Relaxed structures from a DFT study of these cases:
- cleavage on the (11-20) plane of LiTaO3 (R3c); LiNbO3-type structure
- the (11-20) surface of LiTaO3 (R3c); LiNbO3-type structure, a cut that shares one atomic plane's atoms between the two sides, with Li and Ta outermost on both sides

They can include metastable forms, forms that only their symmetry keeps from distorting, and reference structures, such as a clean host or a free molecule. Many lattices were held, and may come from another functional. Learned potentials proposed many of the starting structures, and made any amorphous part.

The crystal (LiTaO3), relaxed in r2SCAN with the lattice free:
{"group": "R3c", "cell": {"a": 5.136, "c": 13.798}, "sites": [["Li", "6a", 0, 0, 0.2206], ["O", "18b", 0.0105, 0.3802, 0.2681], ["Ta", "6a", 0, 0, 0.0042]]}

A slab (12 Li, 36 O and 12 Ta atoms), relaxed in r2SCAN with the first 16 atoms held:
60
Lattice="5.4722 0 0 0.6522 7.4763 0 0 0 28.6" pbc="T T F"
O 3.46 5.703 12.389
Ta 2.784 0.031 13.031
Li 5.295 1.649 13.031
Ta 3.11 3.769 13.031
Li 5.621 5.388 13.031
O 3.134 1.965 13.674
O 1.59 4.36 14.035
O 5.255 7.164 13.954
O 4.326 4.36 14.596
O 2.519 7.164 14.677
O 0.398 1.965 14.957
Ta 0.048 0.031 15.599
Li 2.558 1.649 15.599
Ta 0.374 3.769 15.599
Li 2.885 5.388 15.599
O 0.724 5.703 16.241
O 1.53 3.86 6.47
O 1.193 0.457 6.955
O 3.673 5.687 7.201
Ta 2.834 3.922 7.643
Ta 2.671 0.05 7.845
O 3.379 1.99 7.775
Li 5.355 1.504 7.873
Li 5.588 5.431 7.91
O 5.302 7.246 8.772
O 1.681 4.444 9.019
O 4.408 4.254 9.322
O 2.579 7.223 9.534
O 0.49 1.965 9.803
Ta 0.019 0.046 10.438
Ta 0.345 3.775 10.445
Li 2.933 5.307 10.404
Li 2.444 1.626 10.629
O 0.689 5.725 11.08
O 2.204 3.424 11.401
O 3.997 0.651 11.453
O 1.275 0.622 12.016
O 4.928 3.43 12.097
O 2.191 3.43 16.533
O 4.011 0.622 16.615
O 1.261 0.651 17.177
O 4.94 3.424 17.229
O 3.425 5.725 17.55
Li 5.18 1.626 18.002
Ta 2.755 0.046 18.193
Ta 3.081 3.775 18.186
Li 5.669 5.307 18.226
O 3.226 1.965 18.827
O 5.315 7.223 19.096
O 1.672 4.254 19.308
O 4.417 4.444 19.612
O 2.566 7.246 19.859
Li 2.852 5.431 20.72
Ta 5.407 0.05 20.786
Li 2.619 1.504 20.757
O 0.643 1.99 20.856
Ta 5.57 3.922 20.987
O 0.937 5.687 21.43
O 3.93 0.457 21.676
O 4.266 3.86 22.16

A slab (12 Li, 36 O and 12 Ta atoms), relaxed in r2SCAN with the first 15 atoms held:
60
Lattice="5.4722 0 0 0.6522 7.4763 0 0 0 28.9" pbc="T T F"
O 3.46 5.703 12.669
Ta 2.784 0.031 13.311
Li 5.295 1.649 13.311
Ta 3.11 3.769 13.311
Li 5.621 5.388 13.311
O 3.134 1.965 13.954
O 5.255 7.164 14.234
O 1.59 4.36 14.315
O 4.326 4.36 14.876
O 2.519 7.164 14.957
O 0.398 1.965 15.237
Ta 0.048 0.031 15.879
Li 2.558 1.649 15.879
Ta 0.374 3.769 15.879
Li 2.885 5.388 15.879
O 1.528 3.897 6.757
O 1.202 0.46 7.229
O 3.687 5.696 7.476
Ta 2.842 3.933 7.923
O 3.385 2 8.039
Ta 2.679 0.056 8.124
Li 5.365 1.51 8.155
Li 5.612 5.44 8.163
O 5.309 7.256 9.047
O 1.696 4.448 9.305
O 4.416 4.257 9.595
O 2.583 7.224 9.809
O 0.5 1.969 10.082
Ta 0.022 0.049 10.717
Ta 0.348 3.779 10.722
Li 2.939 5.307 10.688
Li 2.438 1.636 10.922
O 0.691 5.728 11.36
O 3.996 0.651 11.728
O 2.205 3.429 11.681
O 1.275 0.626 12.293
O 4.928 3.43 12.373
O 0.709 5.699 16.522
O 2.188 3.448 16.805
O 3.996 0.592 16.896
O 1.212 0.634 17.474
O 4.905 3.374 17.51
O 3.465 5.721 17.843
Li 5.142 1.555 18.315
Li 5.554 5.478 18.394
Ta 2.656 0.033 18.548
Ta 3.204 3.765 18.458
O 3.073 1.961 19.108
O 1.499 4.382 19.299
O 5.208 7.246 19.354
O 4.324 4.277 20
O 2.441 7.1 20.163
O 0.503 1.975 20.911
Ta 0.716 3.935 20.935
Ta 5.275 0.079 21.044
Li 3.315 5.411 21.244
Li 2.718 1.951 21.283
O 5.881 5.727 21.701
O 2.284 3.791 21.843
O 3.852 0.629 21.963

A slab (12 Li, 36 O and 12 Ta atoms), relaxed in r2SCAN with the first 16 atoms held:
60
Lattice="5.4722 0 0 0.6522 7.4763 0 0 0 28.6" pbc="T T F"
O 3.46 5.703 12.389
Ta 2.784 0.031 13.031
Li 5.295 1.649 13.031
Ta 3.11 3.769 13.031
Li 5.621 5.388 13.031
O 3.134 1.965 13.674
O 1.59 4.36 14.035
O 5.255 7.164 13.954
O 4.326 4.36 14.596
O 2.519 7.164 14.677
O 0.398 1.965 14.957
Ta 0.048 0.031 15.599
Li 2.558 1.649 15.599
Ta 0.374 3.769 15.599
Li 2.885 5.388 15.599
O 0.724 5.703 16.241
O 1.495 3.891 6.505
O 1.206 0.453 6.938
O 3.68 5.685 7.195
Ta 2.832 3.929 7.648
Ta 2.678 0.05 7.839
Li 5.364 1.508 7.844
O 3.377 1.998 7.753
Li 5.602 5.419 7.878
O 5.307 7.25 8.759
O 1.696 4.447 9.037
O 4.41 4.25 9.317
O 2.581 7.226 9.525
O 0.495 1.968 9.793
Ta 0.018 0.048 10.431
Ta 0.344 3.775 10.442
Li 2.936 5.305 10.409
Li 2.442 1.625 10.631
O 0.685 5.728 11.075
O 3.996 0.652 11.446
O 2.202 3.422 11.405
O 1.275 0.621 12.01
O 4.927 3.431 12.096
O 2.188 3.451 16.528
O 4.001 0.595 16.617
O 1.215 0.636 17.195
O 4.906 3.382 17.231
O 3.471 5.727 17.57
Li 5.141 1.558 18.024
Li 5.564 5.49 18.105
Ta 3.204 3.773 18.181
Ta 2.656 0.041 18.276
O 3.073 1.968 18.824
O 1.499 4.391 19.026
O 5.212 7.263 19.077
O 4.322 4.276 19.73
O 2.439 7.106 19.887
O 0.523 1.988 20.658
Ta 0.712 3.952 20.663
Ta 5.273 0.097 20.77
Li 2.701 1.984 21.038
Li 3.319 5.416 20.977
O 5.86 5.745 21.426
O 2.278 3.827 21.58
O 3.851 0.658 21.682

A slab (12 Li, 36 O and 12 Ta atoms), relaxed in r2SCAN with the first 16 atoms held:
60
Lattice="5.4722 0 0 0.6522 7.4763 0 0 0 28.6" pbc="T T F"
O 3.46 5.703 12.389
Ta 2.784 0.031 13.031
Li 5.295 1.649 13.031
Ta 3.11 3.769 13.031
Li 5.621 5.388 13.031
O 3.134 1.965 13.674
O 1.59 4.36 14.035
O 5.255 7.164 13.954
O 4.326 4.36 14.596
O 2.519 7.164 14.677
O 0.398 1.965 14.957
Ta 0.048 0.031 15.599
Li 2.558 1.649 15.599
Ta 0.374 3.769 15.599
Li 2.885 5.388 15.599
O 0.724 5.703 16.241
Li 1.861 1.906 5.506
O 2.518 3.421 6.173
O 1.981 0.415 6.461
O 3.776 5.566 7.418
Ta 2.972 3.799 7.869
Ta 3.512 7.467 7.972
Li 5.536 5.453 8.089
O 3.166 1.938 8.461
O 5.379 7.232 8.697
O 1.425 4.332 8.757
O 4.285 4.21 9.501
O 2.489 7.095 9.494
O 0.522 1.957 9.943
Ta 0.044 0.093 10.414
Li 2.601 1.755 10.412
Ta 0.342 3.771 10.495
Li 2.863 5.374 10.517
O 0.71 5.707 11.032
O 3.975 0.617 11.421
O 2.231 3.482 11.364
O 1.246 0.559 12.041
O 4.944 3.422 12.152
O 2.189 3.451 16.532
O 3.999 0.596 16.623
O 1.213 0.637 17.2
O 4.909 3.382 17.234
O 3.471 5.727 17.572
Li 5.14 1.558 18.025
Li 5.565 5.491 18.107
Ta 3.208 3.773 18.182
Ta 2.658 0.043 18.272
O 3.077 1.969 18.831
O 1.504 4.395 19.028
O 5.213 7.258 19.081
O 4.326 4.279 19.732
O 2.446 7.114 19.892
O 0.521 1.987 20.652
Ta 0.716 3.951 20.662
Ta 5.279 0.094 20.769
Li 2.691 1.954 21.027
Li 3.316 5.415 20.974
O 5.876 5.744 21.431
O 2.281 3.812 21.582
O 3.863 0.652 21.696

A slab (12 Li, 36 O and 12 Ta atoms), relaxed in r2SCAN with the first 16 atoms held:
60
Lattice="5.4722 0 0 0.6522 7.4763 0 0 0 27.9" pbc="T T F"
O 3.134 1.965 12.028
O 5.255 7.164 12.308
O 1.59 4.36 12.389
O 4.326 4.36 12.95
O 2.519 7.164 13.031
O 0.398 1.965 13.311
Ta 0.048 0.031 13.954
Li 2.558 1.649 13.954
Ta 0.374 3.769 13.954
Li 2.885 5.388 13.954
O 0.724 5.703 14.596
O 2.192 3.425 14.876
O 4 0.622 14.957
O 1.264 0.622 15.518
O 4.929 3.425 15.599
O 3.46 5.703 15.879
O 2.815 6.09 5.291
Li 0.948 5.695 6.009
Ta 3.422 6.031 6.95
O 5.173 7.027 7.114
O 4.598 4.504 7.531
O 1.961 4.722 7.514
O 2.466 7.342 7.903
O 0.421 2.058 8.208
Ta 5.456 0.103 8.735
Ta 0.556 3.889 8.7
Li 2.382 1.55 8.92
Li 3.347 4.461 8.995
O 0.61 5.829 9.475
O 3.954 0.689 9.793
O 2.15 3.363 9.819
O 4.833 3.585 10.272
O 1.233 0.632 10.385
O 3.387 5.706 10.716
Ta 2.75 0.006 11.348
Li 5.287 1.669 11.306
Li 5.664 5.431 11.333
Ta 3.138 3.756 11.456
Ta 2.812 0.018 16.45
Li 5.338 1.692 16.574
Ta 3.077 3.741 16.559
Li 5.614 5.384 16.602
O 3.064 1.965 17.188
O 1.561 4.362 17.526
O 5.156 7.317 17.643
O 4.283 4.42 18.117
O 2.476 7.09 18.084
O 0.288 2.082 18.437
Li 3.04 0.669 18.928
Li 2.708 5.276 18.99
Ta 0.238 0.143 19.206
Ta 5.784 3.833 19.177
O 0.752 5.787 19.701
O 2.142 3.594 20.007
O 4.285 0.755 20.387
O 1.648 0.965 20.388
O 4.849 3.279 20.797
Ta 3.099 2.28 20.956
Li 0.622 1.93 21.895
O 2.489 2.333 22.613

The crystal (LiTaO3), relaxed in PBEsol with the lattice free:
{"group": "R3c", "cell": {"a": 5.143, "c": 13.776}, "sites": [["Li", "6a", 0, 0, 0.2211], ["O", "18b", 0.0106, 0.3815, 0.2678], ["Ta", "6a", 0, 0, 0.0044]]}
